Relaxed structures from a DFT study of InMe3 adsorbed on TiN(111), with a full layer of O in the places of the next N

They can include metastable forms and reference structures, such as a clean host or a free molecule. Learned potentials proposed many of the starting structures, and made any amorphous part.

A slab (C3H9InN36O24Ti48), relaxed in vdW-DF2 with the first 48 atoms held:
121
Lattice="10.6041 0 0 -5.3021 9.1834 0 0 0 30.744" pbc="T T F"
O 1.768 0 5.124
O 7.069 0 5.124
O -0.883 1.531 5.124
O 4.418 1.531 5.124
O 1.768 3.061 5.124
O 7.069 3.061 5.124
O -0.883 4.592 5.124
O 4.418 4.592 5.124
O -3.535 6.122 5.124
O 1.768 6.122 5.124
O -0.883 7.653 5.124
O 4.418 7.653 5.124
Ti 3.534 0 6.098
Ti 8.837 0 6.098
Ti 0.883 1.531 6.098
Ti 6.186 1.531 6.098
Ti -1.768 3.061 6.098
Ti 3.534 3.061 6.098
Ti 0.883 4.592 6.098
Ti 6.186 4.592 6.098
Ti -1.768 6.122 6.098
Ti 3.534 6.122 6.098
Ti -4.418 7.653 6.098
Ti 0.883 7.653 6.098
N 0 0 7.348
N 5.302 0 7.348
N 2.651 1.531 7.348
N 7.953 1.531 7.348
N 0 3.061 7.348
N 5.302 3.061 7.348
N -2.651 4.592 7.348
N 2.651 4.592 7.348
N 0 6.122 7.348
N 5.302 6.122 7.348
N -2.651 7.653 7.348
N 2.651 7.653 7.348
Ti 1.768 0 8.597
Ti 7.069 0 8.597
Ti -0.883 1.531 8.597
Ti 4.418 1.531 8.597
Ti 1.768 3.061 8.597
Ti 7.069 3.061 8.597
Ti -0.883 4.592 8.597
Ti 4.418 4.592 8.597
Ti -3.535 6.122 8.597
Ti 1.768 6.122 8.597
Ti -0.883 7.653 8.597
Ti 4.418 7.653 8.597
N 3.521 0 9.825
N 8.842 0 9.846
N 6.198 1.53 9.848
N 0.888 4.611 9.835
N 6.194 4.578 9.835
N 6.179 7.654 9.849
N 0.879 1.528 9.851
N -1.764 3.054 9.857
N 3.532 3.067 9.854
N -1.766 6.12 9.854
N 3.529 6.13 9.855
N 0.889 7.657 9.853
Ti 5.253 0.007 11.042
Ti 5.316 6.074 11.046
Ti 2.636 1.511 11.085
Ti 0.044 3.103 11.059
Ti 5.329 3.052 11.102
Ti 2.637 4.616 11.099
Ti 7.946 4.564 11.084
Ti 0.024 6.137 11.118
Ti -2.666 7.669 11.084
Ti 10.552 0.006 11.17
Ti 7.987 1.473 11.159
Ti 2.674 7.716 11.164
N 1.756 0.006 12.343
N 7.001 0.002 12.314
N 4.417 1.534 12.329
N -0.847 1.588 12.315
N 4.433 4.601 12.347
N 7.067 6.111 12.347
N -0.885 7.646 12.342
N 4.45 7.597 12.305
N 1.764 3.071 12.362
N 7.075 3.063 12.351
N -0.871 4.589 12.353
N 1.766 6.128 12.368
Ti 6.231 1.499 13.536
Ti 8.859 3.01 13.537
Ti 3.541 6.189 13.548
Ti 6.142 7.681 13.548
Ti -1.763 9.18 13.529
Ti 0.856 1.526 13.563
Ti 3.534 3.074 13.591
Ti 0.918 7.712 13.563
Ti 6.174 4.613 13.748
Ti -1.78 6.147 13.679
Ti 0.884 4.594 13.77
O 5.301 3.077 14.54
O -2.647 7.642 14.528
O 0.008 3.071 14.592
O 2.641 4.581 14.565
O 7.94 4.607 14.556
O -0.022 6.107 14.578
O 5.303 6.119 14.581
O 0.03 0.002 14.733
O 5.251 0.041 14.673
O 2.739 1.517 14.657
O 7.944 1.548 14.719
O 2.646 7.654 14.723
Ti 8.847 0.011 15.288
In 4.01 0.838 16.67
H 6.286 2.358 16.997
H -3.582 8.543 16.988
H 4.859 3.399 17.219
H -2.181 7.46 17.184
C 8.841 0.026 17.394
C -2.603 8.426 17.447
C 5.307 2.438 17.462
H 9.332 0.939 17.747
H 7.812 0 17.766
H 4.081 8.333 17.763
H 5.374 2.304 18.541
H -2.662 8.544 18.529
